Relaxed structures: Ccce AuSn4(010) on P21/c ZrO2(11-1)

2 cells of AuSn4(010) on 2 of ZrO2(11-1), with [100] along [101]; the film is strained by +4.0% and +0.4% in the plane and −2.4% along its normal. The learned potential PET-MAD placed the film on the substrate, for up to three pairs of terminations. DFT then relaxed up to 6 Å on each side of the interface, with the rest of the substrate held and the rest of the film rigid, and the same atoms of each slab alone.

The strained slab of Ccce AuSn4(010) alone (8 Au and 32 Sn atoms), relaxed in r2SCAN+rVV10:
40
Lattice="6.7735 0 0 -0.2732 13.1328 0 0 0 22.4" pbc="T T F"
Au 3.829 5.546 6.596
Au 3.693 12.113 6.596
Sn 2.016 0.799 6.838
Sn 5.78 3.727 6.837
Sn 1.879 7.366 6.838
Sn 5.644 10.293 6.837
Sn 5.875 0.827 6.942
Sn 1.921 3.699 6.941
Sn 5.738 7.394 6.942
Sn 1.785 10.265 6.94
Sn 1.628 1.204 9.715
Sn 6.17 3.331 9.715
Sn 2.719 4.471 9.749
Sn 1.491 7.77 9.715
Sn 6.033 9.898 9.715
Sn 2.582 11.038 9.749
Sn 5.079 0.064 9.752
Sn 4.943 6.631 9.752
Au 3.898 2.266 11.195
Au 0.444 5.551 11.229
Au 3.762 8.832 11.195
Au 0.307 12.117 11.229
Sn 2.853 0.038 12.701
Sn 6.179 1.208 12.69
Sn 1.623 3.336 12.687
Sn 4.946 4.504 12.698
Sn 2.716 6.605 12.701
Sn 6.043 7.774 12.69
Sn 1.486 9.902 12.687
Sn 4.809 11.07 12.698
Sn 5.375 0.415 15.498
Sn 2.415 4.107 15.499
Sn 5.239 6.982 15.498
Sn 2.278 10.673 15.499
Sn 2.466 0.435 15.579
Sn 5.327 4.084 15.571
Sn 2.33 7.001 15.579
Sn 5.19 10.65 15.571
Au 0.51 2.26 15.807
Au 0.374 8.826 15.807
